Relaxed structures: Fm-3m NaCl(100) on P4/nmm LaCuOS(001)

1 cell of NaCl(100) on 1 of LaCuOS(001), with [01-1] along [100]; the film is strained by +1.0% and +1.0% in the plane and −0.2% along its normal. The learned potential PET-MAD placed the film on the substrate, for up to three pairs of terminations. DFT then relaxed up to 6 Å on each side of the interface, with the rest of the substrate held and the rest of the film rigid, and the same atoms of each slab alone.

The interface (7 Cl, 6 Cu, 6 La, 7 Na, 6 O and 6 S atoms), relaxed in r2SCAN+rVV10:
38
Lattice="3.9645 0 0 0 3.9645 0 0 0 57.6" pbc="T T F"
Cu 3.958 3.955 7.124
S 0.002 1.972 7.909
La 1.985 0.001 9.661
O 0.003 0 10.9
O 1.984 1.983 10.918
La 0.002 1.982 12.179
S 1.982 0 13.772
Cu 0 0 15.12
Cu 1.982 1.982 15.12
S 0 1.982 16.468
La 1.982 0 18.086
O 0 0 19.352
O 1.982 1.982 19.352
La 0 1.982 20.618
S 1.982 0 22.236
Cu 0 0 23.584
Cu 1.982 1.982 23.584
S 0 1.982 24.932
La 1.99 0 26.553
O 0.005 0.001 27.813
O 1.991 1.983 27.834
La 0.02 1.983 29.086
S 1.854 0.001 30.831
Cu 2.138 1.983 31.692
Na 0.937 0.003 33.73
Cl 2.97 1.985 33.926
Cl 0.961 0.006 36.61
Na 2.94 1.988 36.664
Na 0.967 0.009 39.409
Cl 2.949 1.991 39.409
Cl 0.967 0.009 42.181
Na 2.949 1.991 42.181
Na 0.967 0.009 44.952
Cl 2.949 1.991 44.952
Cl 0.969 0.007 47.711
Na 2.961 1.996 47.742
Na 0.971 0.007 50.441
Cl 2.952 1.988 50.545

The strained slab of Fm-3m NaCl(100) alone (7 Cl and 7 Na atoms), relaxed in r2SCAN+rVV10:
14
Lattice="3.9645 0 0 0 3.9645 0 0 0 30.24" pbc="T T F"
Cl 2.963 2.003 6.76
Na 0.978 0.021 6.864
Cl 0.985 0.02 9.584
Na 2.968 2.001 9.552
Na 0.984 0.026 12.344
Cl 2.966 2.009 12.344
Cl 0.984 0.026 15.115
Na 2.966 2.009 15.115
Na 0.984 0.026 17.887
Cl 2.966 2.009 17.887
Cl 0.985 0.025 20.646
Na 2.977 2.014 20.677
Na 0.987 0.025 23.376
Cl 2.969 2.006 23.48
